Relaxed structures from a DFT study of the reaction BCl3 → BCl2* + Cl* (dissociative adsorption) on bare amorphous InGaZnO4

They can include metastable forms, forms that only their symmetry keeps from distorting, and reference structures, such as a clean host or a free molecule. Many lattices were held, and may come from another functional. Learned potentials proposed many of the starting structures, and made any amorphous part.

A slab (1 B, 3 Cl, 12 Ga, 6 H, 12 In, 51 O and 12 Zn atoms), relaxed in r2SCAN+rVV10 with the first 49 atoms held:
97
Lattice="10.829 0 0 0.3179 10.7511 0 0 0 27.5" pbc="T T F"
H 6.159 1.301 6.038
H 9.985 6.903 6
O 6.706 1.677 6.732
H 1.831 8.44 6.737
O 10.09 6.826 6.95
O 8.868 9.608 7.05
H 6.772 5.285 7.134
O 2.513 8.651 7.381
H 3.297 10.146 7.561
Zn 3.717 7.121 7.902
Zn 6.086 3.032 8.03
O 6.423 4.947 7.963
O 2.601 5.678 8.016
In 7.698 0.346 8.124
Zn 0.766 6.134 8.088
Ga 9.493 8.29 8.071
O 3.888 10.652 8.162
O 5.386 7.717 8.442
O 4.489 2.702 9.114
O 0.259 7.92 9.051
O 1.716 3.176 9.243
Zn 1.709 9.127 9.236
Ga 4.83 9.322 9.173
O 7.258 2.042 9.269
In 2.622 1.39 9.402
H 9.552 5.044 9.396
O 10.501 5.272 9.447
O 6.345 10.305 9.376
O 8.415 7.617 9.45
In 3.377 4.463 9.578
In 6.727 6.307 9.645
O 9.246 10.389 9.787
O 0.994 0.127 9.881
O 3.435 8.629 10.243
In 5.629 1.426 10.6
O 8.09 4.944 10.619
O 4.987 5.459 10.582
Ga 10.218 0.599 10.681
O 9.913 2.411 10.734
Zn 8.079 2.971 10.749
In 10.23 7.105 10.838
In 7.68 9.351 10.783
In 0.573 3.853 10.89
O 3.678 0.929 11.12
O 2.184 5.177 11.183
Zn 4.381 7.154 11.381
O 6.287 7.765 11.385
O 6.467 2.804 11.964
Zn 2.419 8.977 11.968
O 0.595 8.467 11.908
O 6.556 0.052 12.03
O 10.436 5.539 12.208
O 8.803 8.283 12.242
Zn 5.688 4.554 12.299
O 1.507 2.455 12.411
Ga 8.701 4.991 12.424
O 9.956 0.313 12.511
Ga 2.933 1.257 12.82
O 3.227 7.312 12.926
Ga 7.1 7.517 13.11
Ga 10.23 9.28 13.064
In 2.36 5.387 13.239
O 7.165 5.67 13.194
O 9.024 3.403 13.3
O 2.887 10.236 13.305
In 10.668 2.006 13.644
O 4.268 4.577 13.619
In 6.459 1.211 13.678
O 4.386 1.675 13.903
O 5.73 8.365 14.257
Zn 3.794 8.467 14.419
O 8.272 7.868 14.653
O 1.217 4.662 14.812
O 10.698 9.616 14.8
Ga 4.699 3.28 14.866
O 1.434 1.493 14.989
O 6.554 2.915 14.952
Ga 8.31 3.36 15.044
Zn 1.86 10.384 15.009
O 7.54 10.703 15.296
O 9.417 1.932 15.388
Ga 6.97 9.014 15.432
Zn 9.141 0.107 15.844
O 2.486 8.76 15.788
O 8.893 4.919 15.864
Ga 8.691 6.747 16.005
Ga 10.834 5.051 16.208
In 1.971 3.031 16.258
Zn 0.677 8.398 16.254
O 3.925 3.329 16.469
O 10.453 6.843 16.522
O 7.32 7.773 16.975
O 0.553 3.865 17.416
Cl 10.268 9.862 17.735
Cl 5.116 8.961 17.788
B 6.385 7.733 17.945
Cl 6.383 6.564 19.219

A slab (1 B, 3 Cl, 12 Ga, 6 H, 12 In, 51 O and 12 Zn atoms), relaxed in r2SCAN+rVV10 with the first 49 atoms held:
97
Lattice="10.829 0 0 0.3179 10.7511 0 0 0 27.5" pbc="T T F"
H 6.159 1.301 6.038
H 9.985 6.903 6
O 6.706 1.677 6.732
H 1.831 8.44 6.737
O 10.09 6.826 6.95
O 8.868 9.608 7.05
H 6.772 5.285 7.134
O 2.513 8.651 7.381
H 3.297 10.146 7.561
Zn 3.717 7.121 7.902
Zn 6.086 3.032 8.03
O 6.423 4.947 7.963
O 2.601 5.678 8.016
In 7.698 0.346 8.124
Zn 0.766 6.134 8.088
Ga 9.493 8.29 8.071
O 3.888 10.652 8.162
O 5.386 7.717 8.442
O 4.489 2.702 9.114
O 0.259 7.92 9.051
O 1.716 3.176 9.243
Zn 1.709 9.127 9.236
Ga 4.83 9.322 9.173
O 7.258 2.042 9.269
In 2.622 1.39 9.402
H 9.552 5.044 9.396
O 10.501 5.272 9.447
O 6.345 10.305 9.376
O 8.415 7.617 9.45
In 3.377 4.463 9.578
In 6.727 6.307 9.645
O 9.246 10.389 9.787
O 0.994 0.127 9.881
O 3.435 8.629 10.243
In 5.629 1.426 10.6
O 8.09 4.944 10.619
O 4.987 5.459 10.582
Ga 10.218 0.599 10.681
O 9.913 2.411 10.734
Zn 8.079 2.971 10.749
In 10.23 7.105 10.838
In 7.68 9.351 10.783
In 0.573 3.853 10.89
O 3.678 0.929 11.12
O 2.184 5.177 11.183
Zn 4.381 7.154 11.381
O 6.287 7.765 11.385
O 6.467 2.804 11.964
Zn 2.419 8.977 11.968
O 6.528 0.045 12.019
O 0.624 8.393 12.038
O 10.445 5.518 12.189
O 8.851 8.285 12.163
O 1.493 2.413 12.33
Zn 5.723 4.574 12.292
Ga 8.717 4.975 12.421
O 9.993 0.248 12.524
Ga 2.952 1.332 12.844
O 3.331 7.422 12.976
Ga 7.269 7.519 13.11
In 2.417 5.482 13.238
O 7.196 5.671 13.185
Ga 10.204 9.213 13.164
O 9.008 3.36 13.257
O 2.964 10.224 13.357
In 10.667 2.004 13.592
O 4.279 4.565 13.586
In 6.532 1.215 13.667
Zn 4.317 8.957 13.827
O 4.443 1.674 13.878
O 6.019 8.452 14.177
O 8.538 7.876 14.573
O 1.561 1.537 14.841
Ga 4.754 3.288 14.848
O 1.269 4.773 14.801
O 6.606 2.92 14.944
O 10.763 9.681 14.879
Ga 8.355 3.411 15.038
Zn 1.787 10.417 14.969
O 7.639 10.701 15.22
O 9.526 2.024 15.395
Ga 7.186 8.962 15.547
O 8.942 4.977 15.782
Zn 9.112 0.254 15.898
Ga 8.605 6.792 16.124
In 1.993 3.095 16.182
Ga 10.84 5.125 16.186
O 2.204 9.01 16.292
O 3.949 3.315 16.431
Zn 0.271 8.568 16.531
Cl 4.642 10.054 16.633
O 10.413 6.857 16.657
O 7.354 7.815 16.948
B 3.333 8.837 16.955
O 0.555 3.868 17.334
Cl 10.163 10.166 17.876
Cl 3.646 7.528 18.048

A slab (1 B, 3 Cl, 12 Ga, 6 H, 12 In, 51 O and 12 Zn atoms), relaxed in r2SCAN+rVV10 with the first 49 atoms held:
97
Lattice="10.829 0 0 0.3179 10.7511 0 0 0 27.5" pbc="T T F"
H 6.159 1.301 6.038
H 9.985 6.903 6
O 6.706 1.677 6.732
H 1.831 8.44 6.737
O 10.09 6.826 6.95
O 8.868 9.608 7.05
H 6.772 5.285 7.134
O 2.513 8.651 7.381
H 3.297 10.146 7.561
Zn 3.717 7.121 7.902
Zn 6.086 3.032 8.03
O 6.423 4.947 7.963
O 2.601 5.678 8.016
In 7.698 0.346 8.124
Zn 0.766 6.134 8.088
Ga 9.493 8.29 8.071
O 3.888 10.652 8.162
O 5.386 7.717 8.442
O 4.489 2.702 9.114
O 0.259 7.92 9.051
O 1.716 3.176 9.243
Zn 1.709 9.127 9.236
Ga 4.83 9.322 9.173
O 7.258 2.042 9.269
In 2.622 1.39 9.402
H 9.552 5.044 9.396
O 10.501 5.272 9.447
O 6.345 10.305 9.376
O 8.415 7.617 9.45
In 3.377 4.463 9.578
In 6.727 6.307 9.645
O 9.246 10.389 9.787
O 0.994 0.127 9.881
O 3.435 8.629 10.243
In 5.629 1.426 10.6
O 8.09 4.944 10.619
O 4.987 5.459 10.582
Ga 10.218 0.599 10.681
O 9.913 2.411 10.734
Zn 8.079 2.971 10.749
In 10.23 7.105 10.838
In 7.68 9.351 10.783
In 0.573 3.853 10.89
O 3.678 0.929 11.12
O 2.184 5.177 11.183
Zn 4.381 7.154 11.381
O 6.287 7.765 11.385
O 6.467 2.804 11.964
Zn 2.419 8.977 11.968
O 0.569 8.477 11.916
O 6.607 0.1 11.961
O 10.426 5.547 12.212
Zn 5.705 4.573 12.326
O 1.533 2.524 12.434
Ga 8.685 5.011 12.437
O 8.756 8.311 12.39
O 10.002 0.339 12.549
Ga 2.919 1.269 12.802
O 3.189 7.289 12.905
Ga 10.232 9.307 13.069
In 2.367 5.339 13.233
O 7.168 5.725 13.198
Ga 7.071 7.584 13.196
O 8.992 3.382 13.262
O 2.778 10.283 13.276
In 6.398 1.263 13.596
O 4.271 4.57 13.635
In 10.706 2.101 13.655
O 4.347 1.694 13.892
O 5.681 8.61 14.014
Zn 3.838 8.4 14.388
O 1.215 4.632 14.81
O 6.525 2.928 14.928
Ga 4.678 3.281 14.905
O 10.658 9.537 14.876
Ga 8.274 3.343 15.019
O 7.943 7.888 15.027
Zn 1.905 10.393 15.044
O 7.554 10.729 15.024
O 1.382 1.479 15.05
Zn 9.067 0.136 15.384
O 9.447 1.967 15.409
Ga 6.665 9.2 15.472
O 8.923 4.894 15.729
O 2.473 8.693 15.674
Zn 0.793 8.006 15.84
Ga 10.778 5.007 16.166
Ga 8.532 6.651 16.209
In 1.952 3.014 16.33
Cl 5.413 6.044 16.306
O 3.908 3.188 16.503
O 10.401 6.818 16.478
Cl 5.555 9.463 17.275
O 0.504 3.865 17.416
B 6.321 6.419 17.845
O 7.605 6.701 17.781
Cl 5.416 6.325 19.333

A slab (1 B, 3 Cl, 12 Ga, 6 H, 12 In, 51 O and 12 Zn atoms), relaxed in r2SCAN+rVV10 with the first 49 atoms held:
97
Lattice="10.829 0 0 0.3179 10.7511 0 0 0 27.5" pbc="T T F"
H 6.159 1.301 6.038
H 9.985 6.903 6
O 6.706 1.677 6.732
H 1.832 8.44 6.737
O 10.09 6.826 6.95
O 8.868 9.608 7.05
H 6.772 5.285 7.134
O 2.513 8.651 7.381
H 3.297 10.146 7.561
Zn 3.717 7.121 7.902
Zn 6.086 3.032 8.03
O 6.423 4.947 7.963
O 2.601 5.678 8.016
In 7.698 0.346 8.124
Zn 0.766 6.134 8.088
Ga 9.493 8.29 8.071
O 3.888 10.652 8.162
O 5.386 7.717 8.442
O 4.489 2.702 9.114
O 0.259 7.92 9.051
O 1.716 3.176 9.243
Zn 1.709 9.127 9.236
Ga 4.83 9.322 9.173
O 7.258 2.042 9.269
In 2.622 1.39 9.402
H 9.552 5.044 9.396
O 10.501 5.272 9.447
O 8.415 7.617 9.45
O 6.345 10.305 9.376
In 3.377 4.463 9.578
In 6.727 6.307 9.645
O 9.246 10.39 9.787
O 0.994 0.127 9.881
O 3.435 8.628 10.243
In 5.629 1.426 10.6
O 8.09 4.944 10.619
O 4.987 5.459 10.582
Ga 10.218 0.599 10.681
O 9.913 2.411 10.734
Zn 8.079 2.971 10.749
In 10.23 7.105 10.838
In 7.68 9.351 10.783
In 0.573 3.853 10.89
O 3.678 0.929 11.12
O 2.184 5.177 11.183
Zn 4.381 7.154 11.381
O 6.286 7.765 11.385
O 6.467 2.804 11.964
Zn 2.419 8.978 11.968
O 0.595 8.469 11.907
O 6.555 0.052 12.029
O 10.436 5.539 12.207
O 8.804 8.284 12.241
Zn 5.689 4.555 12.3
O 1.508 2.458 12.413
Ga 8.701 4.99 12.424
O 9.954 0.315 12.511
Ga 2.933 1.257 12.82
O 3.226 7.31 12.925
Ga 7.099 7.516 13.111
Ga 10.231 9.281 13.064
In 2.359 5.383 13.239
O 7.165 5.669 13.195
O 9.024 3.402 13.3
O 2.887 10.237 13.304
In 10.669 2.006 13.646
O 4.269 4.579 13.619
In 6.46 1.212 13.676
O 4.387 1.678 13.901
O 5.731 8.359 14.26
Zn 3.794 8.456 14.422
O 8.274 7.867 14.649
O 1.218 4.66 14.814
O 10.7 9.618 14.8
O 6.555 2.918 14.948
Ga 4.699 3.281 14.865
O 1.435 1.494 14.993
Ga 8.311 3.361 15.045
Zn 1.872 10.388 15.016
O 7.541 10.702 15.294
O 9.417 1.933 15.389
Ga 6.974 9.012 15.432
Zn 9.141 0.109 15.846
O 2.49 8.76 15.791
O 8.892 4.919 15.866
Ga 8.695 6.748 16.003
Ga 10.834 5.05 16.209
Zn 0.678 8.4 16.248
In 1.972 3.033 16.261
O 3.925 3.333 16.467
O 10.457 6.843 16.518
O 7.333 7.78 16.975
O 0.553 3.865 17.418
Cl 10.264 9.86 17.735
Cl 5.107 8.914 17.807
B 6.406 7.721 17.952
Cl 6.442 6.545 19.219

A slab (1 B, 3 Cl, 12 Ga, 6 H, 12 In, 51 O and 12 Zn atoms), relaxed in r2SCAN+rVV10 with the first 49 atoms held:
97
Lattice="10.829 0 0 0.3179 10.7511 0 0 0 27.5" pbc="T T F"
H 6.159 1.301 6.038
H 9.985 6.903 6
O 6.706 1.677 6.732
H 1.831 8.44 6.737
O 10.09 6.826 6.95
O 8.868 9.608 7.05
H 6.772 5.285 7.134
O 2.513 8.651 7.381
H 3.297 10.146 7.561
Zn 3.717 7.121 7.902
Zn 6.086 3.032 8.03
O 6.423 4.947 7.963
O 2.601 5.678 8.016
In 7.698 0.346 8.124
Zn 0.766 6.134 8.088
Ga 9.493 8.29 8.071
O 3.888 10.652 8.162
O 5.386 7.717 8.442
O 4.489 2.702 9.114
O 0.259 7.92 9.051
O 1.716 3.176 9.243
Zn 1.709 9.127 9.236
Ga 4.83 9.322 9.173
O 7.258 2.042 9.269
In 2.622 1.39 9.402
H 9.552 5.044 9.396
O 10.501 5.272 9.447
O 6.345 10.305 9.376
O 8.415 7.617 9.45
In 3.377 4.463 9.578
In 6.727 6.307 9.645
O 9.246 10.389 9.787
O 0.994 0.127 9.881
O 3.435 8.629 10.243
In 5.629 1.426 10.6
O 8.09 4.944 10.619
O 4.987 5.459 10.582
Ga 10.218 0.599 10.681
O 9.913 2.411 10.734
Zn 8.079 2.971 10.749
In 10.23 7.105 10.838
In 7.68 9.351 10.783
In 0.573 3.853 10.89
O 3.678 0.929 11.12
O 2.184 5.177 11.183
Zn 4.381 7.154 11.381
O 6.287 7.765 11.385
O 6.467 2.804 11.964
Zn 2.419 8.977 11.968
O 0.566 8.473 11.943
O 6.56 0.079 11.955
O 10.426 5.538 12.207
Zn 5.714 4.578 12.297
O 1.537 2.491 12.415
Ga 8.695 4.986 12.445
O 8.753 8.314 12.39
O 10.014 0.327 12.536
Ga 2.945 1.269 12.821
O 3.212 7.308 12.909
Ga 10.219 9.313 13.103
In 2.406 5.356 13.229
O 7.169 5.696 13.193
Ga 7.091 7.548 13.188
O 9 3.349 13.26
O 2.863 10.252 13.297
In 6.468 1.283 13.576
In 10.713 2.054 13.648
O 4.313 4.59 13.633
O 4.395 1.698 13.894
O 5.726 8.533 14.139
Zn 3.84 8.515 14.332
O 1.279 4.649 14.805
Ga 4.736 3.29 14.884
O 10.714 9.564 14.886
O 7.708 10.696 14.864
O 1.473 1.496 14.997
O 6.579 2.915 14.962
Ga 8.336 3.324 15.04
O 8.037 7.796 15.001
Zn 1.886 10.4 15.036
O 9.515 1.958 15.428
Ga 6.87 9.19 15.419
Zn 9.119 0.127 15.67
O 9.001 4.896 15.689
O 2.527 8.733 15.705
Zn 0.84 8.033 15.857
Ga 10.843 5.002 16.162
In 2.021 3.033 16.284
Ga 8.612 6.629 16.265
O 3.97 3.313 16.487
O 10.486 6.808 16.499
O 6.357 9.487 17.152
O 0.564 3.838 17.397
Cl 9.001 10.017 17.884
Cl 7.475 6.584 18.073
B 7.137 9.775 18.147
Cl 6.676 10.024 19.799

A slab (1 B, 3 Cl, 12 Ga, 6 H, 12 In, 51 O and 12 Zn atoms), relaxed in r2SCAN+rVV10 with the first 49 atoms held:
97
Lattice="10.829 0 0 0.3179 10.7511 0 0 0 27.5" pbc="T T F"
H 6.159 1.301 6.038
H 9.985 6.903 6
O 6.706 1.677 6.732
H 1.831 8.44 6.737
O 10.09 6.826 6.95
O 8.868 9.608 7.05
H 6.772 5.285 7.134
O 2.513 8.651 7.381
H 3.297 10.146 7.561
Zn 3.717 7.121 7.902
Zn 6.086 3.032 8.03
O 6.423 4.947 7.963
O 2.601 5.678 8.016
In 7.698 0.346 8.124
Zn 0.766 6.134 8.088
Ga 9.493 8.29 8.071
O 3.888 10.652 8.162
O 5.386 7.717 8.442
O 4.489 2.702 9.114
O 0.259 7.92 9.051
O 1.716 3.176 9.243
Zn 1.709 9.127 9.236
Ga 4.83 9.322 9.173
O 7.258 2.042 9.269
In 2.622 1.39 9.402
H 9.552 5.044 9.396
O 10.501 5.272 9.447
O 6.345 10.305 9.376
O 8.415 7.617 9.45
In 3.377 4.463 9.578
In 6.727 6.307 9.645
O 9.246 10.389 9.787
O 0.994 0.127 9.881
O 3.435 8.629 10.243
In 5.629 1.426 10.6
O 8.09 4.944 10.619
O 4.987 5.459 10.582
Ga 10.218 0.599 10.681
O 9.913 2.411 10.734
Zn 8.079 2.971 10.749
In 10.23 7.105 10.838
In 7.68 9.351 10.783
In 0.573 3.853 10.89
O 3.678 0.929 11.12
O 2.184 5.177 11.183
Zn 4.381 7.154 11.381
O 6.287 7.765 11.385
O 6.467 2.804 11.964
Zn 2.419 8.977 11.968
O 0.556 8.484 11.906
O 6.601 0.096 11.979
O 10.429 5.551 12.21
Zn 5.707 4.573 12.314
Ga 8.689 5.01 12.439
O 8.743 8.322 12.409
O 9.963 0.354 12.545
O 1.525 2.603 12.48
Ga 2.893 1.312 12.77
O 3.152 7.267 12.889
Ga 10.237 9.321 13.067
In 2.339 5.293 13.224
O 7.161 5.714 13.193
Ga 7.067 7.572 13.191
O 2.567 10.398 13.181
O 9.015 3.404 13.291
In 6.378 1.24 13.622
O 4.272 4.586 13.628
In 10.698 2.072 13.687
O 4.318 1.688 13.896
O 5.645 8.598 13.962
Zn 3.861 8.112 14.475
O 1.215 4.631 14.824
O 6.517 2.933 14.912
Ga 4.67 3.283 14.882
O 10.598 9.551 14.881
Ga 8.269 3.36 15.033
Zn 1.986 10.446 15.031
O 1.359 1.511 15.119
O 7.859 7.821 15.063
O 7.417 10.724 15.175
Zn 8.969 0.1 15.407
O 9.38 1.925 15.396
Ga 6.587 9.135 15.464
O 2.497 8.755 15.665
O 8.894 4.905 15.793
Zn 0.8 8.084 15.82
Ga 10.773 5.02 16.164
Ga 8.559 6.682 16.292
In 1.967 3.061 16.353
Cl 4.583 6.562 16.397
O 10.443 6.838 16.399
O 3.925 3.288 16.494
O 5.5 9.106 16.932
O 0.497 3.888 17.428
B 4.773 8.116 17.385
Cl 7.702 6.944 18.235
Cl 3.921 8.138 18.906

A slab (1 B, 3 Cl, 12 Ga, 6 H, 12 In, 51 O and 12 Zn atoms), relaxed in r2SCAN+rVV10 with the first 49 atoms held:
97
Lattice="10.829 0 0 0.3179 10.7511 0 0 0 27.5" pbc="T T F"
H 6.159 1.301 6.038
H 9.985 6.903 6
O 6.706 1.677 6.732
H 1.832 8.44 6.737
O 10.09 6.826 6.95
O 8.868 9.608 7.05
H 6.772 5.285 7.134
O 2.513 8.651 7.381
H 3.297 10.146 7.561
Zn 3.717 7.121 7.902
Zn 6.086 3.032 8.03
O 6.423 4.947 7.963
O 2.601 5.678 8.016
In 7.698 0.346 8.124
Zn 0.766 6.134 8.088
Ga 9.493 8.29 8.071
O 3.888 10.652 8.162
O 5.386 7.717 8.442
O 4.489 2.702 9.114
O 0.259 7.92 9.051
O 1.716 3.176 9.243
Zn 1.709 9.127 9.236
Ga 4.83 9.322 9.173
O 7.258 2.042 9.269
In 2.622 1.39 9.402
H 9.552 5.044 9.396
O 10.501 5.272 9.447
O 8.415 7.617 9.45
O 6.345 10.305 9.376
In 3.377 4.463 9.578
In 6.727 6.307 9.645
O 9.246 10.39 9.787
O 0.994 0.127 9.881
O 3.435 8.628 10.243
In 5.629 1.426 10.6
O 8.09 4.944 10.619
O 4.987 5.459 10.582
Ga 10.218 0.599 10.681
O 9.913 2.411 10.734
Zn 8.079 2.971 10.749
In 10.23 7.105 10.838
In 7.68 9.351 10.783
In 0.573 3.853 10.89
O 3.678 0.929 11.12
O 2.184 5.177 11.183
Zn 4.381 7.154 11.381
O 6.286 7.765 11.385
O 6.467 2.804 11.964
Zn 2.419 8.978 11.968
O 6.558 0.067 12.011
O 0.599 8.414 12.01
O 10.407 5.473 12.216
O 8.828 8.266 12.169
O 1.509 2.429 12.282
Zn 5.707 4.565 12.275
O 9.909 0.283 12.504
Ga 8.677 4.942 12.46
Ga 2.919 1.261 12.813
O 3.267 7.345 12.94
Ga 7.117 7.544 13.143
Ga 10.174 9.234 13.128
In 2.435 5.439 13.209
O 7.154 5.668 13.178
O 2.906 10.24 13.292
O 9.013 3.31 13.438
In 10.663 1.997 13.484
O 4.3 4.588 13.602
In 6.388 1.156 13.695
O 4.344 1.703 13.935
O 5.768 8.476 14.229
Zn 3.847 8.521 14.442
O 8.374 7.948 14.559
O 1.281 4.645 14.73
O 1.399 1.532 14.767
O 10.688 9.756 14.827
Ga 4.687 3.318 14.877
O 6.524 2.871 14.998
Zn 1.833 10.406 14.967
Ga 8.22 3.426 15.151
O 7.55 10.718 15.259
Ga 7.015 8.968 15.531
O 8.811 5.089 15.628
Ga 10.707 5.187 15.757
O 2.462 8.796 15.76
Zn 9.056 0.07 15.932
O 9.479 2.11 15.878
Ga 8.587 6.932 16.137
In 1.944 2.926 16.193
Zn 0.659 8.462 16.285
O 3.825 3.456 16.438
O 10.462 6.863 16.397
O 10.937 3.758 16.935
O 7.236 7.822 16.945
B 10.076 2.645 17.105
Cl 9.931 9.569 17.745
Cl 0.761 1.316 17.793
Cl 8.824 2.797 18.407
